Relaxed structures from a DFT study of AlH adsorbed on Al-terminated Al3Ta(110)

They can include metastable forms and reference structures, such as a clean host or a free molecule. Learned potentials proposed many of the starting structures, and made any amorphous part.

A slab (Al67HTa18), relaxed in rev-vdW-DF2 with the first 48 atoms held:
86
Lattice="10.8783 0 0 -2.7196 12.8247 0 0 0 25" pbc="T T F"
Al 1.36 2.138 6
Al 4.079 2.138 6
Al 6.799 2.138 6
Al 9.518 2.138 6
Al -1.36 6.412 6
Al 1.36 6.412 6
Al 4.079 6.412 6
Al 6.799 6.412 6
Al -1.36 10.687 6
Al 1.36 10.687 6
Al 4.079 10.687 6
Al 6.799 10.687 6
Al 0 0 7.36
Ta 2.72 0 7.36
Al 5.439 0 7.36
Ta 8.159 0 7.36
Ta 0 4.275 7.36
Al 2.72 4.275 7.36
Ta 5.439 4.275 7.36
Al 8.159 4.275 7.36
Al 0 8.55 7.36
Ta 2.72 8.55 7.36
Al 5.439 8.55 7.36
Ta 8.159 8.55 7.36
Al 1.36 2.138 8.72
Al 4.079 2.138 8.72
Al 6.799 2.138 8.72
Al 9.518 2.138 8.72
Al -1.36 6.412 8.72
Al 1.36 6.412 8.72
Al 4.079 6.412 8.72
Al 6.799 6.412 8.72
Al -1.36 10.687 8.72
Al 1.36 10.687 8.72
Al 4.079 10.687 8.72
Al 6.799 10.687 8.72
Ta 0 0 10.079
Al 2.72 0 10.079
Ta 5.439 0 10.079
Al 8.159 0 10.079
Al 0 4.275 10.079
Ta 2.72 4.275 10.079
Al 5.439 4.275 10.079
Ta 8.159 4.275 10.079
Ta 0 8.55 10.079
Al 2.72 8.55 10.079
Ta 5.439 8.55 10.079
Al 8.159 8.55 10.079
Al 1.359 2.133 11.4
Al 4.08 2.139 11.413
Al 6.798 2.14 11.412
Al 9.52 2.134 11.4
Al -1.353 6.406 11.45
Al 1.353 6.407 11.45
Al 4.08 6.418 11.413
Al 6.8 6.419 11.414
Al -1.361 10.688 11.412
Al 1.364 10.691 11.41
Al 4.08 10.69 11.412
Al 6.798 10.686 11.414
Ta 0.001 4.234 12.763
Ta 5.439 4.282 12.788
Ta 2.728 8.566 12.771
Ta 8.152 8.559 12.771
Ta 0.007 12.818 12.789
Ta 5.434 12.819 12.789
Al 5.44 0.004 13.012
Al 2.725 4.297 12.984
Al 8.154 4.297 12.983
Al -0.001 8.569 12.977
Al 5.441 8.556 13.009
Al 8.159 12.812 13.015
Al 1.384 2.104 14.023
Al 9.495 2.106 14.023
Al 4.085 2.143 14.052
Al 6.797 2.145 14.052
Al 4.088 6.426 14.066
Al 6.793 6.425 14.065
Al -1.377 6.522 14.146
Al 1.385 6.535 14.144
Al -1.364 10.687 14.055
Al 1.364 10.689 14.053
Al 4.079 10.69 14.052
Al 6.804 10.687 14.056
Al 0.031 4.533 15.375
H 0.066 4.21 16.935

A slab (Al67HTa18), relaxed in rev-vdW-DF2 with the first 48 atoms held:
86
Lattice="10.8783 0 0 -2.7196 12.8247 0 0 0 25" pbc="T T F"
Al 1.36 2.138 6
Al 4.079 2.138 6
Al 6.799 2.138 6
Al 9.518 2.138 6
Al -1.36 6.412 6
Al 1.36 6.412 6
Al 4.079 6.412 6
Al 6.799 6.412 6
Al -1.36 10.687 6
Al 1.36 10.687 6
Al 4.079 10.687 6
Al 6.799 10.687 6
Al 0 0 7.36
Ta 2.72 0 7.36
Al 5.439 0 7.36
Ta 8.159 0 7.36
Ta 0 4.275 7.36
Al 2.72 4.275 7.36
Ta 5.439 4.275 7.36
Al 8.159 4.275 7.36
Al 0 8.55 7.36
Ta 2.72 8.55 7.36
Al 5.439 8.55 7.36
Ta 8.159 8.55 7.36
Al 1.36 2.138 8.72
Al 4.079 2.138 8.72
Al 6.799 2.138 8.72
Al 9.518 2.138 8.72
Al -1.36 6.412 8.72
Al 1.36 6.412 8.72
Al 4.079 6.412 8.72
Al 6.799 6.412 8.72
Al -1.36 10.687 8.72
Al 1.36 10.687 8.72
Al 4.079 10.687 8.72
Al 6.799 10.687 8.72
Ta 0 0 10.079
Al 2.72 0 10.079
Ta 5.439 0 10.079
Al 8.159 0 10.079
Al 0 4.275 10.079
Ta 2.72 4.275 10.079
Al 5.439 4.275 10.079
Ta 8.159 4.275 10.079
Ta 0 8.55 10.079
Al 2.72 8.55 10.079
Ta 5.439 8.55 10.079
Al 8.159 8.55 10.079
Al 1.359 2.131 11.412
Al 6.793 2.143 11.445
Al 9.517 2.131 11.414
Al -1.358 6.41 11.413
Al 1.359 6.41 11.413
Al 4.08 6.416 11.401
Al 6.798 6.417 11.401
Al -1.361 10.685 11.412
Al 1.356 10.683 11.41
Al 4.08 10.687 11.412
Al 6.799 10.688 11.413
Al 4.087 2.143 11.454
Ta 0.002 4.268 12.788
Ta 5.441 4.316 12.764
Ta 2.713 8.556 12.789
Ta 8.163 8.556 12.789
Ta -0.011 12.808 12.769
Ta 5.443 12.817 12.772
Al 2.716 4.25 12.986
Al 8.165 4.256 12.981
Al -0.001 8.546 13.011
Al 5.44 8.563 13.014
Al 2.719 12.806 12.978
Al 8.155 12.819 13.008
Al 4.057 6.447 14.024
Al 6.824 6.444 14.023
Al 6.811 2.038 14.135
Al 1.349 2.122 14.065
Al 9.522 2.127 14.064
Al -1.356 6.405 14.053
Al 1.356 6.406 14.052
Al -1.359 10.685 14.051
Al 1.354 10.685 14.052
Al 4.082 10.688 14.055
Al 6.794 10.688 14.056
Al 4.048 2.006 14.154
Al 5.37 4.016 15.376
H 5.347 4.348 16.934

A slab (Al67HTa18), relaxed in rev-vdW-DF2 with the first 48 atoms held:
86
Lattice="10.8783 0 0 -2.7196 12.8247 0 0 0 25" pbc="T T F"
Al 1.36 2.138 6
Al 4.079 2.138 6
Al 6.799 2.138 6
Al 9.518 2.138 6
Al -1.36 6.412 6
Al 1.36 6.412 6
Al 4.079 6.412 6
Al 6.799 6.412 6
Al -1.36 10.687 6
Al 1.36 10.687 6
Al 4.079 10.687 6
Al 6.799 10.687 6
Al 0 0 7.36
Ta 2.72 0 7.36
Al 5.439 0 7.36
Ta 8.159 0 7.36
Ta 0 4.275 7.36
Al 2.72 4.275 7.36
Ta 5.439 4.275 7.36
Al 8.159 4.275 7.36
Al 0 8.55 7.36
Ta 2.72 8.55 7.36
Al 5.439 8.55 7.36
Ta 8.159 8.55 7.36
Al 1.36 2.138 8.72
Al 4.079 2.138 8.72
Al 6.799 2.138 8.72
Al 9.518 2.138 8.72
Al -1.36 6.412 8.72
Al 1.36 6.412 8.72
Al 4.079 6.412 8.72
Al 6.799 6.412 8.72
Al -1.36 10.687 8.72
Al 1.36 10.687 8.72
Al 4.079 10.687 8.72
Al 6.799 10.687 8.72
Ta 0 0 10.079
Al 2.72 0 10.079
Ta 5.439 0 10.079
Al 8.159 0 10.079
Al 0 4.275 10.079
Ta 2.72 4.275 10.079
Al 5.439 4.275 10.079
Ta 8.159 4.275 10.079
Ta 0 8.55 10.079
Al 2.72 8.55 10.079
Ta 5.439 8.55 10.079
Al 8.159 8.55 10.079
Al 1.36 2.138 11.414
Al 4.08 2.137 11.416
Al 6.799 2.137 11.418
Al 9.518 2.138 11.415
Al -1.357 6.418 11.419
Al 1.358 6.419 11.418
Al 4.072 6.404 11.423
Al 6.806 6.404 11.421
Al -1.358 10.681 11.418
Al 1.357 10.681 11.418
Al 4.072 10.696 11.422
Al 6.806 10.696 11.421
Al 5.439 8.55 12.703
Ta 2.719 0.001 12.788
Ta 8.16 0.002 12.779
Ta 0.001 4.274 12.788
Ta 5.439 4.272 12.779
Ta 2.728 8.549 12.823
Ta 8.15 8.55 12.823
Al 0.005 0.021 13.002
Al 5.434 0.021 13.005
Al 2.715 4.255 13.004
Al 8.164 4.253 13.003
Al 0 8.55 13.045
Al 1.36 2.138 14.06
Al 4.085 2.141 14.062
Al 6.799 2.137 14.068
Al 9.513 2.134 14.062
Al -1.351 6.398 14.064
Al 1.349 6.397 14.061
Al 4.094 6.373 14.09
Al 6.788 6.371 14.086
Al -1.349 10.702 14.062
Al 1.351 10.702 14.063
Al 4.092 10.727 14.088
Al 6.786 10.728 14.087
Al 5.441 8.549 15.254
H 5.455 8.553 16.852

A slab (Al67HTa18), relaxed in rev-vdW-DF2 with the first 48 atoms held:
86
Lattice="10.8783 0 0 -2.7196 12.8247 0 0 0 25" pbc="T T F"
Al 1.36 2.138 6
Al 4.079 2.138 6
Al 6.799 2.138 6
Al 9.518 2.138 6
Al -1.36 6.412 6
Al 1.36 6.412 6
Al 4.079 6.412 6
Al 6.799 6.412 6
Al -1.36 10.687 6
Al 1.36 10.687 6
Al 4.079 10.687 6
Al 6.799 10.687 6
Al 0 0 7.36
Ta 2.72 0 7.36
Al 5.439 0 7.36
Ta 8.159 0 7.36
Ta 0 4.275 7.36
Al 2.72 4.275 7.36
Ta 5.439 4.275 7.36
Al 8.159 4.275 7.36
Al 0 8.55 7.36
Ta 2.72 8.55 7.36
Al 5.439 8.55 7.36
Ta 8.159 8.55 7.36
Al 1.36 2.138 8.72
Al 4.079 2.138 8.72
Al 6.799 2.138 8.72
Al 9.518 2.138 8.72
Al -1.36 6.412 8.72
Al 1.36 6.412 8.72
Al 4.079 6.412 8.72
Al 6.799 6.412 8.72
Al -1.36 10.687 8.72
Al 1.36 10.687 8.72
Al 4.079 10.687 8.72
Al 6.799 10.687 8.72
Ta 0 0 10.079
Al 2.72 0 10.079
Ta 5.439 0 10.079
Al 8.159 0 10.079
Al 0 4.275 10.079
Ta 2.72 4.275 10.079
Al 5.439 4.275 10.079
Ta 8.159 4.275 10.079
Ta 0 8.55 10.079
Al 2.72 8.55 10.079
Ta 5.439 8.55 10.079
Al 8.159 8.55 10.079
Al 1.358 2.14 11.412
Al 4.08 2.133 11.4
Al 6.798 2.133 11.4
Al 9.519 2.14 11.413
Al -1.359 6.419 11.413
Al 1.361 6.419 11.413
Al 4.085 6.407 11.449
Al -1.36 10.69 11.412
Al 1.359 10.687 11.413
Al 4.078 10.688 11.412
Al 6.803 10.691 11.41
Al 6.791 6.407 11.451
Ta 5.439 4.233 12.764
Ta -0.001 4.282 12.788
Ta 2.712 8.559 12.77
Ta 8.167 8.565 12.771
Ta -0.005 12.818 12.789
Ta 5.445 12.819 12.789
Al 0 0.004 13.011
Al 2.714 4.296 12.983
Al 8.163 4.298 12.985
Al 0.001 8.556 13.008
Al 5.438 8.569 12.977
Al 2.719 12.812 13.015
Al 4.054 2.105 14.022
Al 6.821 2.104 14.023
Al 1.356 2.145 14.053
Al 9.522 2.143 14.052
Al -1.353 6.426 14.066
Al 1.352 6.425 14.065
Al 4.06 6.524 14.144
Al 6.822 6.531 14.147
Al -1.362 10.689 14.051
Al 1.363 10.687 14.056
Al 4.075 10.687 14.055
Al 6.803 10.689 14.052
Al 5.453 4.537 15.377
H 5.457 4.204 16.936

A slab (Al67HTa18), relaxed in rev-vdW-DF2 with the first 48 atoms held:
86
Lattice="10.8783 0 0 -2.7196 12.8247 0 0 0 25" pbc="T T F"
Al 1.36 2.138 6
Al 4.079 2.138 6
Al 6.799 2.138 6
Al 9.518 2.138 6
Al -1.36 6.412 6
Al 1.36 6.412 6
Al 4.079 6.412 6
Al 6.799 6.412 6
Al -1.36 10.687 6
Al 1.36 10.687 6
Al 4.079 10.687 6
Al 6.799 10.687 6
Al 0 0 7.36
Ta 2.72 0 7.36
Al 5.439 0 7.36
Ta 8.159 0 7.36
Ta 0 4.275 7.36
Al 2.72 4.275 7.36
Ta 5.439 4.275 7.36
Al 8.159 4.275 7.36
Al 0 8.55 7.36
Ta 2.72 8.55 7.36
Al 5.439 8.55 7.36
Ta 8.159 8.55 7.36
Al 1.36 2.138 8.72
Al 4.079 2.138 8.72
Al 6.799 2.138 8.72
Al 9.518 2.138 8.72
Al -1.36 6.412 8.72
Al 1.36 6.412 8.72
Al 4.079 6.412 8.72
Al 6.799 6.412 8.72
Al -1.36 10.687 8.72
Al 1.36 10.687 8.72
Al 4.079 10.687 8.72
Al 6.799 10.687 8.72
Ta 0 0 10.079
Al 2.72 0 10.079
Ta 5.439 0 10.079
Al 8.159 0 10.079
Al 0 4.275 10.079
Ta 2.72 4.275 10.079
Al 5.439 4.275 10.079
Ta 8.159 4.275 10.079
Ta 0 8.55 10.079
Al 2.72 8.55 10.079
Ta 5.439 8.55 10.079
Al 8.159 8.55 10.079
Al 1.359 2.134 11.412
Al 4.082 2.138 11.415
Al 6.799 2.135 11.419
Al 9.515 2.136 11.416
Al -1.353 6.417 11.408
Al 1.363 6.415 11.4
Al 4.076 6.405 11.434
Al 6.805 6.408 11.434
Al -1.357 10.693 11.413
Al 1.361 10.682 11.413
Al 4.084 10.679 11.439
Al 6.804 10.697 11.408
Ta 2.72 0.007 12.795
Ta -0.007 4.271 12.791
Ta 5.44 4.279 12.795
Ta 2.713 8.532 12.771
Al 5.445 8.514 12.844
Ta 8.177 8.568 12.761
Ta 5.444 12.808 12.799
Al 2.711 4.266 12.995
Al 8.153 4.281 13.021
Al 0.001 8.559 13.003
Al -2.718 12.82 12.998
Al 2.724 12.814 13.023
Al 1.322 6.426 14.022
Al 9.507 6.424 14.045
Al 1.354 2.134 14.055
Al 4.084 2.141 14.056
Al 6.794 2.141 14.06
Al 9.505 2.128 14.054
Al 6.78 6.445 14.107
Al 4.092 10.637 14.138
Al -1.346 10.685 14.053
Al 1.362 10.675 14.052
Al 6.793 10.663 14.061
Al 4.045 6.348 14.197
Al 5.144 8.396 15.547
H 4.031 6.894 15.838
